Relaxed structures: P63/mmc BaAgP(0001) on Fm-3m CaF2(111)

6 cells of BaAgP(0001) on 8 of CaF2(111), with [1-100] along [10-1]; the film is strained by −1.2% and −1.2% in the plane and +1.1% along its normal. The learned potential PET-MAD placed the film on the substrate, for up to three pairs of terminations. DFT then relaxed up to 6 Å on each side of the interface, with the rest of the substrate held and the rest of the film rigid, and the same atoms of each slab alone.

The strained slab of P63/mmc BaAgP(0001) alone (30 Ag, 30 Ba and 30 P atoms), relaxed in r2SCAN+rVV10:
90
Lattice="7.6747 0 0 0 13.293 0 0 0 35.84" pbc="T T F"
Ba 2.473 2.384 7.111
Ba 2.473 6.814 7.111
Ba 2.473 11.246 7.11
P 1.095 0.168 8.784
Ag 7.348 2.382 8.773
P 1.095 4.599 8.784
Ag 7.348 6.814 8.773
P 1.096 9.03 8.783
Ag 7.348 11.244 8.772
Ag 3.769 0.169 9.029
Ag 3.768 4.6 9.03
Ag 3.769 9.031 9.029
P 4.891 2.384 9.169
P 4.891 6.815 9.169
P 4.892 11.246 9.167
Ba 6.26 0.169 11.182
Ba 2.332 2.384 11.222
Ba 6.261 4.6 11.182
Ba 2.332 6.816 11.222
Ba 6.26 9.031 11.182
Ba 2.332 11.247 11.222
Ag 1.093 0.17 13.44
P 3.652 0.17 13.44
Ag 4.931 2.385 13.44
P 7.489 2.385 13.44
Ag 1.093 4.601 13.44
P 3.652 4.601 13.44
Ag 4.931 6.816 13.44
P 7.489 6.816 13.44
Ag 1.093 9.032 13.44
P 3.652 9.032 13.44
Ag 4.931 11.247 13.44
P 7.489 11.247 13.44
Ba 6.21 0.17 15.68
Ba 2.373 2.385 15.68
Ba 6.21 4.601 15.68
Ba 2.373 6.816 15.68
Ba 6.21 9.032 15.68
Ba 2.373 11.247 15.68
P 1.093 0.17 17.92
Ag 3.652 0.17 17.92
P 4.931 2.385 17.92
Ag 7.489 2.385 17.92
P 1.093 4.601 17.92
Ag 3.652 4.601 17.92
P 4.931 6.816 17.92
Ag 7.489 6.816 17.92
P 1.093 9.032 17.92
Ag 3.652 9.032 17.92
P 4.931 11.247 17.92
Ag 7.489 11.247 17.92
Ba 6.21 0.17 20.16
Ba 2.373 2.385 20.16
Ba 6.21 4.601 20.16
Ba 2.373 6.816 20.16
Ba 6.21 9.032 20.16
Ba 2.373 11.247 20.16
Ag 1.093 0.17 22.401
P 3.652 0.17 22.401
Ag 4.931 2.385 22.401
P 7.489 2.385 22.401
Ag 1.093 4.601 22.401
P 3.652 4.601 22.401
Ag 4.931 6.816 22.401
P 7.489 6.816 22.401
Ag 1.093 9.032 22.401
P 3.652 9.032 22.401
Ag 4.931 11.247 22.401
P 7.489 11.247 22.401
Ba 6.164 0.167 24.629
Ba 6.164 4.598 24.629
Ba 6.164 9.029 24.629
Ba 2.419 2.383 24.65
Ba 2.419 6.814 24.65
Ba 2.419 11.245 24.65
P 1.052 0.169 26.65
P 1.052 4.6 26.65
P 1.052 9.031 26.65
Ag 7.601 2.384 26.807
Ag 7.601 6.815 26.807
Ag 7.601 11.246 26.807
P 4.931 2.38 27.027
P 4.931 6.811 27.027
P 4.931 11.242 27.027
Ag 3.503 0.162 27.072
Ag 3.503 4.593 27.072
Ag 3.503 9.024 27.072
Ba 6.299 0.168 28.741
Ba 6.299 4.599 28.741
Ba 6.299 9.03 28.741
